Relaxed structures: amorphous SiO2/HfO2 with an oxide layer of 75% Tb and 25% Po

Each slab has the added oxide between SiO2 below and HfO2 above. Learned potentials melted, quenched and relaxed it. DFT then relaxed only its middle, for up to 12 steps.

A slab (Hf24O109Po2Si24Tb6), relaxed in r2SCAN:
165
Lattice="10.5 0 0 0 10.5 0 0 0 29" pbc="T T F"
O 4.412 6.795 5.051
O 7.144 5.593 5.152
O 6.762 8.245 5.19
O 9.366 8.758 5.199
O 7.743 0.365 5.384
O 1.712 7.989 5.381
O 9.973 4.476 5.633
O 1.966 5.513 5.586
Si 6.051 6.814 5.565
Si 2.872 6.86 5.771
Si 7.913 9.271 5.779
O 7.751 3.126 5.929
Si 8.308 4.665 5.955
Si 0.274 8.526 6.018
O 5.55 1.588 6.06
Si 7.18 1.645 6.259
Si 0.908 4.649 6.492
O 0.64 10.018 6.51
O 3.124 0.401 6.611
O 1.903 3.441 7.015
Si 4.538 0.977 7.178
O 5.881 6.712 7.177
O 10.245 7.582 7.218
O 3.268 7.054 7.349
O 8.402 5.485 7.352
O 7.734 9.245 7.428
Si 1.796 0.036 7.481
O 4.245 4.676 7.553
O 7.498 1.3 7.837
O 0.429 5.288 7.925
Si 4.544 6.226 7.935
Si 3.195 3.532 8.027
Si 9.655 6.299 8.003
O 5.365 10.351 8.028
O 4.045 2.17 8.136
O 1.057 1.199 8.375
Si 6.973 10.341 8.386
O 2.264 9.379 8.526
O 2.811 4.01 9.529
O 4.717 6.592 9.483
O 9.376 6.261 9.614
Si 0.672 1.395 9.918
O 9.837 2.288 9.896
O 7.109 10.164 9.946
Si 1.707 9.223 10.048
O 0.882 7.914 10.546
O 0.622 10.372 10.458
O 1.796 2.09 10.869
O 0.776 4.655 10.919
Si 9.852 5.391 10.906
Si 5.422 6.537 10.935
O 7.514 2.008 11.017
Si 2.114 3.7 10.952
O 3.001 9.306 11.018
O 6.755 7.389 11.146
Si 6.891 0.521 11.34
Si 8.991 2.595 11.258
O 8.731 4.268 11.367
O 5.635 5.002 11.366
O 5.373 0.769 11.796
O 4.273 7.15 12.001
O 9.916 6.513 12.121
Si 0.494 7.777 12.146
O 2.907 3.855 12.33
O 7.814 10.159 12.341
Si 3.336 8.445 12.364
O 9.841 2.032 12.463
O 1.976 7.56 12.821
Tb 7.955 7.938 12.767
Hf 6.711 4.435 12.933
O 10.129 8.872 12.914
Tb 3.815 1.151 13.151
O 3.714 9.522 13.457
O 7.18 2.626 13.587
Tb 3.312 5.579 13.758
O 7.454 6.025 13.835
Tb 9.379 0.442 13.857
O 5.229 4.57 14.19
O 4.551 7.187 14.732
O 7.44 10.476 14.809
O 4.797 1.841 15.119
O 2.14 0.959 15.184
O 1.715 6.062 15.19
Hf 6.972 1.922 15.417
O 9.115 2.042 15.486
Tb 6.134 5.797 15.851
Si 4.291 8.212 15.961
O 9.832 9.769 15.96
O 5.557 9.188 16.145
O 3.282 4.307 16.15
O 7.345 3.789 16.271
O 2.82 8.853 16.317
O 0.724 3.893 16.435
Si 1.813 5.086 16.428
Po 3.307 2.167 16.487
O 7.8 7.294 16.524
Hf 7.515 9.429 16.519
Hf 1.171 10.083 16.546
Hf 9.307 3.501 16.789
O 7.323 0.818 17.245
O 4.36 7.114 17.205
O 1.386 1.132 17.87
O 1.738 5.794 17.943
O 4.901 1.664 18.057
O 6.341 5.445 18.125
O 9.364 5.211 18.186
O 1.016 8.802 18.154
O 9.382 2.524 18.504
Hf 7.885 6.713 18.465
Hf 2.84 7.676 18.475
O 7.14 8.711 18.53
O 3.852 9.342 19.051
Tb 7.517 1.585 19.224
Hf 0.351 5.504 19.539
Hf 0.385 1.669 19.563
O 9.354 0.178 19.67
O 9.471 7.215 19.69
Hf 5.311 5.04 19.79
O 4.19 6.823 19.753
Hf 5.533 8.584 19.754
Hf 10.444 8.988 19.82
Po 4.193 1.429 19.916
O 3.968 3.465 19.884
O 0.996 3.582 20.094
O 6.128 0.107 20.226
O 1.467 7.139 20.175
O 1.386 0.017 20.308
O 6.697 3.523 20.251
O 6.689 6.854 20.269
O 0.117 1.779 21.859
O 5.363 1.78 21.883
O 0.116 5.277 21.859
O 5.362 5.279 21.882
O 0.115 8.778 21.859
O 5.362 8.779 21.883
O 2.645 1.772 22.068
O 7.89 1.781 22.067
O 2.644 5.274 22.066
O 7.889 5.279 22.067
O 2.645 8.774 22.068
O 7.887 8.78 22.069
Hf 1.53 0.023 22.347
Hf 1.53 3.523 22.344
Hf 1.53 7.024 22.344
Hf 6.775 0.03 22.364
Hf 6.775 3.529 22.365
Hf 6.775 7.028 22.364
Hf 9.367 1.778 23.447
Hf 9.367 5.277 23.446
Hf 9.366 8.778 23.447
Hf 4.11 1.773 23.466
Hf 4.109 5.273 23.464
Hf 4.11 8.773 23.466
O 0.158 0.028 23.814
O 5.405 0.027 23.838
O 0.161 3.525 23.815
O 5.405 3.527 23.84
O 0.159 7.029 23.813
O 5.405 7.025 23.839
O 2.962 0.023 23.887
O 8.219 0.031 23.881
O 2.962 3.523 23.882
O 8.22 3.53 23.883
O 2.962 7.023 23.882
O 8.22 7.028 23.881

A slab (Hf24O109Po2Si24Tb6), relaxed in r2SCAN:
165
Lattice="10.5 0 0 0 10.5 0 0 0 29" pbc="T T F"
O 4.008 6.889 5.117
O 1.86 5.415 5.244
O 0.987 2.714 5.255
O 1.375 8.033 5.301
O 0.278 0.039 5.448
O 5.607 4.732 5.488
O 6.736 7.254 5.502
Si 2.464 6.873 5.714
O 9.162 8.438 5.655
O 5.872 1.86 5.838
Si 5.41 6.345 5.812
Si 0.933 4.253 5.877
O 9.908 4.815 5.982
Si 0.179 8.973 5.954
Si 1.073 1.298 6.107
O 6.916 9.828 6.101
O 2.594 0.757 6.328
Si 6.163 3.413 6.305
O 7.766 3.491 6.324
Si 7.649 8.38 6.293
Si 6.219 0.589 6.835
Si 8.824 4.387 7.123
O 2.664 7.051 7.334
O 1.383 4.031 7.406
O 5.21 6.527 7.41
O 4.829 0.07 7.531
O 0.527 1.597 7.637
O 0.377 8.959 7.553
Si 3.307 0.58 7.783
O 5.564 3.476 7.806
O 8.032 5.595 7.803
O 7.292 1.156 7.948
O 7.77 8.082 7.903
Si 3.836 6.4 8.261
O 3.392 2.081 8.406
Si 0.557 3.048 8.385
O 9.531 3.603 8.363
O 3.46 4.846 8.384
Si 4.21 3.451 8.669
O 2.446 10.055 8.745
Si 7.855 6.829 8.904
Si 1.021 9.33 8.978
Si 7.211 1.017 9.556
O 0.064 10.408 9.744
O 1.35 2.833 9.786
O 9.201 6.821 9.779
O 4.026 6.975 9.755
O 6.595 7.038 9.931
O 1.045 8.01 9.92
O 5.705 1.072 10.113
O 7.939 10.176 10.142
O 8.036 2.26 10.159
O 4.07 3.422 10.321
O 4.885 9.214 10.644
Si 2.651 2.578 10.747
Si 5.23 7.601 10.707
Si 10.313 7.385 10.837
Si 9.42 10.127 10.825
O 3.219 1.05 10.88
Si 4.659 0.266 11.09
Si 8.794 2.37 11.569
O 9.917 3.433 11.649
O 9.63 8.722 11.558
O 9.399 0.842 11.949
O 0.232 6.329 11.915
O 2.278 3.448 12.086
O 5.243 7.12 12.246
O 5.021 0.423 12.652
O 7.622 2.577 12.701
Po 3.843 4.765 12.701
O 1.867 0.681 13.198
Tb 0.194 4.58 13.213
O 6.135 4.772 13.256
Po 7.222 10.491 13.543
Si 7.296 3.775 13.771
O 2.206 5.526 13.839
O 4.136 3.293 14.007
O 7.769 8.573 13.979
O 8.581 4.703 14.159
Tb 6.484 6.767 14.32
Hf 0.371 0.842 14.369
Tb 3.678 1.018 14.43
O 8.737 0.636 14.784
O 0.15 2.835 14.845
O 6.792 2.955 15.107
O 4.291 5.819 15.111
O 6.076 0.088 15.163
Si 2.647 5.911 15.398
O 0.314 9.539 15.441
O 1.825 0.976 15.722
Hf 5.095 3.947 15.846
O 3.743 9.667 15.845
O 2.058 7.288 15.965
O 6.666 5.367 16.132
Tb 8.734 9.155 16.115
O 3.76 2.516 16.349
Tb 8.871 3.145 16.286
O 2.071 4.737 16.39
O 6.715 7.957 16.371
Hf 1.929 9.523 16.677
Hf 5.464 9.637 16.881
Hf 1.825 2.517 17.045
O 10.174 1.601 17.417
O 9.775 7.859 17.503
O 9.873 4.651 17.554
O 4.805 4.772 17.688
Tb 0.872 6.339 17.82
Hf 6.057 6.435 17.769
O 4.687 7.979 17.814
O 5.312 0.755 17.914
O 2.357 0.635 18.042
O 7.977 9.814 18.155
O 7.956 2.893 18.394
O 1.897 8.476 18.376
O 2.459 3.068 18.836
O 7.64 6.365 18.927
Hf 9.137 1.213 19.069
Hf 3.903 1.134 19.24
Hf 8.892 4.532 19.289
O 2.439 6.079 19.291
Hf 8.932 8.206 19.253
Hf 3.725 4.518 19.391
Hf 3.477 7.901 19.43
O 4.938 6.326 19.786
O 10.062 6.362 19.77
O 9.965 9.884 19.801
O 4.853 2.848 19.876
O 10.027 2.872 19.865
O 4.396 9.756 19.87
O 3.607 1.079 21.467
O 8.857 1.082 21.456
O 3.607 4.578 21.468
O 8.861 4.584 21.453
O 3.603 8.086 21.468
O 8.857 8.093 21.453
O 0.889 1.083 21.659
O 6.135 1.08 21.661
O 0.889 4.58 21.655
O 6.135 4.583 21.654
O 0.886 8.085 21.66
O 6.133 8.083 21.655
Hf 5.022 2.831 21.948
Hf 10.274 2.831 21.938
Hf 5.021 6.332 21.948
Hf 10.276 6.332 21.937
Hf 10.273 9.835 21.941
Hf 5.019 9.832 21.951
Hf 7.612 1.081 23.044
Hf 7.611 4.583 23.038
Hf 7.61 8.083 23.04
Hf 2.359 1.08 23.053
Hf 2.358 4.578 23.051
Hf 2.357 8.082 23.054
O 3.655 2.828 23.424
O 8.906 2.834 23.409
O 3.656 6.33 23.424
O 8.908 6.335 23.406
O 3.655 9.831 23.429
O 8.906 9.835 23.416
O 1.211 2.832 23.475
O 6.466 2.835 23.469
O 1.213 6.329 23.469
O 6.467 6.334 23.468
O 1.211 9.833 23.474
O 6.465 9.83 23.473

A slab (Hf24O109Po2Si24Tb6), relaxed in r2SCAN:
165
Lattice="10.5 0 0 0 10.5 0 0 0 29" pbc="T T F"
O 7.545 0.778 5.04
O 10.329 0.141 5.156
O 1.851 8.677 5.268
O 4.796 1.503 5.383
O 2.276 0.732 5.534
O 2.401 5.958 5.485
O 6.737 3.185 5.552
Si 8.825 0.057 5.768
Si 6.364 1.635 5.797
O 4.416 7.71 5.769
O 8.548 8.969 5.763
Si 2.773 7.508 5.921
Si 1.202 10.078 5.861
O 2.776 3.269 6.044
O 6.147 5.694 5.963
Si 3.366 1.736 6.151
O 0.393 4.509 6.5
Si 2.027 4.667 6.453
Si 6.69 4.343 6.664
O 9.346 6.672 6.704
Si 5.548 6.995 6.725
Si 8.456 7.984 7.029
O 8.212 4.478 7.207
O 6.854 7.806 7.237
O 8.913 0.657 7.3
Si 9.656 5.201 7.315
O 6.475 1.238 7.379
O 2.497 7.604 7.52
O 0.888 9.844 7.452
O 3.584 1.217 7.666
O 5.593 3.934 7.806
O 2.55 5.073 7.941
O 4.798 6.534 8.085
O 9.142 8.653 8.333
Si 7.773 1.135 8.362
Si 3.217 6.475 8.431
Si 0.05 9.358 8.754
O 10.115 5.268 8.863
Si 4.095 0.972 9.205
O 8.188 2.419 9.246
Si 5.303 3.692 9.383
O 4.847 10.034 9.399
O 7.444 10.453 9.386
O 5.223 2.09 9.6
O 10.272 0.143 9.73
O 0.852 8.294 9.679
O 3.956 4.24 10.033
O 2.993 6.569 10.005
O 6.62 4.31 10.15
Si 6.243 9.732 10.175
O 2.937 1.041 10.334
O 6.56 8.162 10.315
Si 10.327 5.108 10.443
Si 7.836 3.302 10.563
O 1.338 4.614 10.742
Si 2.879 5.169 10.836
O 9.175 4.088 11.02
O 10.052 6.529 11.164
Si 0.549 7.851 11.241
Si 10.22 0.087 11.357
O 6.305 10.406 11.666
O 7.158 2.49 11.805
O 10.142 9.057 11.829
Si 2.526 1.254 11.911
Po 6.984 6.883 11.873
O 8.891 0.737 11.968
O 0.931 0.92 11.999
O 1.798 7.609 12.143
Si 7.348 0.947 12.313
O 3.358 5.378 12.344
O 2.721 2.762 12.404
O 5.307 7.248 12.796
O 3.332 0.294 12.932
O 7.976 7.861 13.251
Tb 3.321 7.587 13.646
Hf 3.273 4.045 13.828
O 7.096 0.921 13.913
O 5.077 3.622 14.322
O 8.165 3.943 14.504
Si 3.31 10.356 14.558
O 4.585 9.342 14.66
O 2.011 9.354 14.679
Hf 6.685 2.706 14.808
Po 10.239 2.875 14.87
O 2.949 5.81 14.892
Tb 6.882 8.948 14.88
O 1.67 3.627 15.004
O 10.489 6.793 15.262
O 3.277 1.089 15.583
Tb 8.491 5.964 15.652
O 6.596 7.044 15.86
O 8.722 8.99 15.963
Hf 1.322 5.595 16.06
Tb 0.364 8.882 16.147
O 10.088 4.332 16.21
O 10.225 1.489 16.28
O 6.738 2.344 16.644
O 1.882 7.342 17.022
Tb 3.126 1.115 17.81
O 8.161 5.586 17.825
O 1.144 10.312 17.91
O 5.131 0.085 17.995
O 1.641 5.005 17.987
Tb 6.29 6.835 17.999
O 4.654 5.365 18.124
O 8.335 0.603 18.343
Hf 10.255 1.429 18.361
O 4.423 8.009 18.429
Hf 6.46 1.574 18.454
Hf 2.983 6.599 18.531
O 4.553 2.523 18.769
O 1.553 2.327 18.885
O 9.704 3.202 19.098
O 9.928 8.471 19.189
O 6.812 8.444 19.407
O 6.879 3.209 19.531
Hf 8.346 4.659 19.571
Hf 1.108 4.124 19.677
Hf 4.978 4.207 19.697
Hf 1.193 9.316 19.733
Hf 4.95 9.47 19.654
Hf 8.392 9.571 19.698
O 2.264 7.723 19.921
O 3.099 10.45 19.982
O 6.511 0.348 20.223
O 10.166 0.362 20.195
O 3.034 5.089 20.16
O 10.118 5.458 20.216
O 6.53 5.617 20.151
O 1.309 4.284 21.834
O 4.811 4.284 21.831
O 8.313 4.286 21.829
O 1.302 9.535 21.826
O 4.812 9.534 21.826
O 8.322 9.536 21.826
O 1.31 1.562 22.02
O 4.811 1.559 22.022
O 8.313 1.562 22.017
O 1.308 6.81 22.022
O 4.809 6.809 22.023
O 8.31 6.812 22.018
Hf 3.058 0.448 22.309
Hf 6.563 0.447 22.308
Hf 10.061 0.443 22.311
Hf 3.057 5.695 22.316
Hf 6.56 5.695 22.313
Hf 10.058 5.693 22.314
Hf 1.31 3.028 23.416
Hf 4.811 3.031 23.413
Hf 8.313 3.029 23.411
Hf 1.307 8.282 23.41
Hf 4.81 8.281 23.41
Hf 8.312 8.281 23.409
O 3.06 1.882 23.837
O 6.562 1.882 23.836
O 10.06 1.878 23.838
O 3.06 4.324 23.789
O 6.562 4.323 23.784
O 10.056 4.321 23.787
O 3.058 7.135 23.838
O 6.56 7.134 23.836
O 10.057 7.13 23.838
O 3.056 9.574 23.777
O 6.563 9.574 23.778
O 10.061 9.573 23.789

A slab (Hf24O109Po2Si24Tb6), relaxed in r2SCAN:
165
Lattice="10.5 0 0 0 10.5 0 0 0 29" pbc="T T F"
O 3.939 5.173 5.147
O 6.318 6.711 5.124
O 8.316 8.392 5.303
O 9.181 1.003 5.444
O 1.421 1.264 5.378
O 1.202 4.577 5.442
O 3.978 0.631 5.579
O 8.992 4.563 5.641
O 5.67 9.144 5.611
O 0.269 9.429 5.579
O 10.44 6.802 5.65
O 6.534 1.057 5.803
Si 5.37 5.598 5.816
Si 6.825 8.054 5.885
Si 0.126 0.5 5.962
O 6.305 4.277 5.972
Si 2.709 4.539 6.035
Si 9.786 8.22 6.009
Si 10.389 5.257 6.123
Si 2.78 1.459 6.247
Si 5.329 0.082 6.253
O 3.137 3.019 6.332
Si 7.97 1.132 6.526
Si 7.769 4.099 6.63
O 8.038 2.604 7.161
O 4.993 6.322 7.216
O 2.613 5.385 7.419
O 7.034 8.044 7.514
O 0.086 0.824 7.574
O 9.595 8.329 7.624
O 8.042 10.459 7.637
O 2.591 0.856 7.748
O 10.423 5.112 7.758
O 5.168 0.045 7.876
O 7.86 4.992 7.98
Si 8.206 8.943 8.203
Si 3.793 6.082 8.259
Si 1.27 0.757 8.675
Si 9.235 4.966 8.85
O 3.123 7.248 9.135
Si 5.074 0.715 9.326
O 4.427 2.225 9.328
O 4.466 4.961 9.306
O 0.784 1.898 9.728
O 1.625 10.081 9.729
O 9.573 3.785 9.818
O 8.924 6.217 9.809
O 8.513 8.789 9.778
O 6.511 0.826 10.035
O 0.565 7.594 9.981
Si 4.876 3.607 10.081
O 4.205 10.18 10.206
O 6.472 3.415 10.419
Si 2.072 7.222 10.411
Si 9.492 7.599 10.358
Si 10.139 2.549 10.673
O 8.73 1.748 10.934
Si 2.771 9.959 10.892
Si 7.123 1.964 11.021
O 2.171 5.827 11.19
O 2.584 8.414 11.43
O 4.024 3.621 11.526
O 9.312 7.634 11.932
O 0.302 2.978 12.056
O 2.679 0.377 12.207
O 6.554 1.859 12.51
Po 3.481 5.206 12.76
Tb 4.505 1.746 13.34
Si 8.871 7.82 13.467
O 7.345 8.412 13.486
O 2.034 4.385 13.756
Tb 1.52 10 13.921
O 10.403 0.936 13.969
Hf 0.696 2.762 14.008
O 4.884 4.054 13.95
Po 7.826 4.516 14.056
O 9.95 8.806 14.112
O 8.794 6.333 14.208
O 5.264 10.033 14.385
O 2.382 1.594 14.587
O 9.396 3.56 14.595
Si 6.223 8.723 14.582
O 5.267 7.405 14.822
O 5.108 2.042 15.364
O 2.696 8.086 15.493
Tb 9.297 10.38 15.675
O 3.651 5.606 15.842
O 7.022 4.573 15.92
Si 4.034 7.206 15.916
O 7.049 9.077 15.946
O 0.893 3.043 16.135
Hf 4.983 3.903 16.084
O 1.082 10.394 16.13
Hf 5.752 0.392 16.332
O 7.621 1.232 16.287
Hf 2.219 1.504 16.745
O 9.968 8.478 16.824
O 3.75 0.17 16.991
Tb 1.815 4.807 16.989
Hf 1.38 8.551 17.062
O 3.373 3.238 17.308
O 4.409 7.543 17.447
O 9.083 6.217 17.82
O 5.664 1.864 17.865
O 8.922 3.154 17.91
O 5.528 4.748 17.879
O 1.389 6.79 17.998
Tb 7.983 8.339 17.98
O 9.044 10.428 17.997
Hf 7.656 1.533 18.302
Hf 7.626 4.831 18.284
O 6.44 10.084 18.356
O 0.94 1.558 18.603
O 1.679 9.522 18.763
O 0.978 4.585 19.011
O 6.821 6.682 19.014
Tb 4.334 10.086 19.106
Hf 4.877 3.143 19.331
Hf 10.382 6.38 19.319
Hf 4.867 6.56 19.283
Hf 10.301 3.057 19.389
O 6.885 3.257 19.418
Hf 10.46 10.268 19.419
O 9.52 8.333 19.746
O 3.831 1.521 19.918
O 9.052 4.842 19.928
O 3.914 4.882 19.896
O 9.115 1.383 19.969
O 3.937 8.17 19.967
O 10.372 6.602 21.548
O 10.373 10.1 21.549
O 5.122 3.093 21.552
O 10.371 3.092 21.55
O 5.122 6.598 21.552
O 5.122 10.099 21.552
O 2.594 3.103 21.746
O 7.844 3.103 21.746
O 2.595 6.602 21.747
O 7.843 6.602 21.744
O 2.594 10.101 21.745
O 7.846 10.101 21.745
Hf 3.71 1.352 22.035
Hf 8.96 1.352 22.033
Hf 3.709 4.853 22.039
Hf 8.957 4.854 22.035
Hf 3.709 8.353 22.036
Hf 8.96 8.352 22.033
Hf 1.124 3.099 23.135
Hf 6.374 3.099 23.137
Hf 1.123 6.601 23.134
Hf 6.374 6.601 23.137
Hf 1.124 10.1 23.134
Hf 6.376 10.1 23.136
O 5.082 1.352 23.508
O 10.33 1.352 23.506
O 5.081 4.851 23.51
O 10.331 4.853 23.504
O 5.081 8.355 23.508
O 10.33 8.353 23.506
O 2.271 1.351 23.559
O 7.522 1.351 23.559
O 2.272 4.851 23.562
O 7.522 4.853 23.562
O 7.523 8.35 23.561
O 2.272 8.351 23.56

A slab (Hf24O109Po2Si24Tb6), relaxed in r2SCAN:
165
Lattice="10.5 0 0 0 10.5 0 0 0 30" pbc="T T F"
O 1.486 5.811 5.448
O 1.448 0.438 5.742
O 2.027 2.975 5.704
O 0.643 8.482 5.805
O 9.312 0.175 6.123
O 3.98 1.221 6.12
O 10.128 4.132 6.201
Si 1.259 4.335 6.162
O 6.756 0.891 6.285
Si 2.407 1.551 6.438
Si 1.515 7.2 6.357
O 5.111 9.277 6.366
Si 0.287 9.986 6.364
O 3.102 7.544 6.571
Si 5.26 0.381 6.69
Si 8.188 0.898 7.097
Si 4.492 8.036 7.249
O 8.543 2.497 7.424
O 7.865 5.227 7.378
O 5.612 6.841 7.445
Si 9.067 4.085 7.457
O 1.867 4.511 7.665
O 0.76 6.857 7.764
O 0.387 9.993 7.987
O 2.063 1.444 8.068
Si 6.961 6.324 8.243
O 5.217 0.581 8.291
O 8.077 10.421 8.442
Si 0.943 5.465 8.585
O 10.018 4.666 8.708
O 7.754 7.709 8.676
O 4.125 8.691 8.706
Si 0.948 0.635 8.989
O 10.151 1.577 9.396
Si 7.738 9.148 9.43
Si 4.861 9.972 9.399
O 6.681 5.472 9.604
O 6.255 9.405 10.008
O 1.481 5.72 10.072
O 1.494 0.137 10.429
O 8.476 3.561 10.355
O 4.139 0.29 10.557
Si 9.777 2.607 10.593
Si 7.782 5.004 10.713
O 8.697 8.875 10.727
O 0.689 3.331 10.844
O 8.906 6.161 10.899
Si 1.711 4.519 11.14
O 3.218 4.127 11.184
Si 9.28 7.601 11.586
O 0.306 7.75 11.874
Si 4.51 0.947 11.994
O 9.444 1.89 12.022
Si 1.937 10.415 11.991
O 5.25 2.323 12.103
O 6.991 4.893 12.104
O 2.681 9.07 12.312
Tb 4.825 4.356 12.517
O 2.975 1.07 12.633
O 4.277 6.681 12.648
O 1.202 5.038 12.656
O 5.404 10.324 12.768
O 0.616 0.096 12.985
Tb 1.988 7.305 13.146
O 8.519 7.424 13.109
Si 10.264 1.426 13.322
O 0.918 2.505 13.793
Si 1.294 4.084 14.015
Tb 7.898 5.077 14.099
Si 4.924 7.002 14.076
O 7.436 3.011 14.24
Si 5.673 10.033 14.305
O 2.868 4.094 14.401
O 5.711 5.589 14.469
O 5.842 8.362 14.465
O 9.318 1.158 14.594
O 0.548 7.716 14.848
O 6.981 0.303 14.889
Po 9.188 8.215 14.932
O 0.118 4.665 14.987
O 3.604 7.161 15.044
Si 7.832 1.722 15.109
O 4.417 10.396 15.248
Tb 2.689 1.38 15.505
O 8.446 6.544 15.751
Tb 4.037 4.88 16.262
O 7.849 2.224 16.624
Tb 4.172 8.595 16.648
O 3.836 2.714 16.717
O 1.3 2.862 16.899
O 2.351 10.115 16.889
Hf 0.377 4.634 17.04
O 2.109 5.672 17.01
O 5.32 6.551 16.981
Po 7.033 6.442 18.026
O 9.235 4.169 18.227
O 5.878 8.645 18.274
O 6.492 4.387 18.354
O 0.107 6.394 18.418
Hf 2.729 2.779 18.493
O 8.591 8.257 18.46
O 8.921 0.844 18.62
O 6.417 1.028 18.595
Hf 7.724 2.666 18.574
O 3.788 4.633 18.609
O 3.794 0.997 18.68
O 3.173 8.055 18.656
Hf 2.331 10.083 18.883
Hf 7.46 9.848 19.034
Hf 2.224 6.131 19.076
O 1.306 4.197 19.186
O 1.358 1.39 19.325
O 0.633 9.463 19.725
O 6.06 6.465 19.869
Hf 9.964 7.8 19.961
Hf 10.132 0.85 20.134
Hf 5.148 4.517 20.108
Hf 10.069 4.737 20.097
Hf 4.801 8.146 20.103
Hf 5.111 1.141 20.174
O 6.309 2.84 20.31
O 3.716 2.849 20.504
O 9.143 2.786 20.451
O 6.096 9.775 20.532
O 8.746 6.222 20.557
O 3.674 6.304 20.597
O 0.923 6.39 20.631
O 8.801 9.729 20.632
O 3.532 9.786 20.585
O 4.764 1.033 22.237
O 10.011 1.042 22.226
O 4.768 4.535 22.235
O 10.013 4.54 22.229
O 4.768 8.027 22.241
O 10.015 8.036 22.23
O 2.237 1.028 22.422
O 7.484 1.043 22.429
O 2.238 4.527 22.423
O 7.486 4.545 22.434
O 2.242 8.026 22.428
O 7.486 8.039 22.433
Hf 3.354 2.779 22.715
Hf 8.599 2.792 22.714
Hf 3.356 6.276 22.718
Hf 8.601 6.291 22.718
Hf 3.354 9.779 22.72
Hf 8.599 9.791 22.712
Hf 0.764 1.03 23.809
Hf 6.015 1.038 23.823
Hf 0.765 4.528 23.813
Hf 6.015 4.538 23.825
Hf 0.766 8.028 23.814
Hf 6.017 8.035 23.827
O 1.913 2.776 24.236
O 4.721 2.787 24.192
O 7.164 2.789 24.245
O 9.972 2.788 24.186
O 1.91 6.275 24.237
O 4.718 6.279 24.2
O 9.97 6.286 24.191
O 1.909 9.778 24.237
O 4.718 9.785 24.199
O 7.161 9.789 24.242
O 9.968 9.791 24.184
O 7.163 6.291 24.251
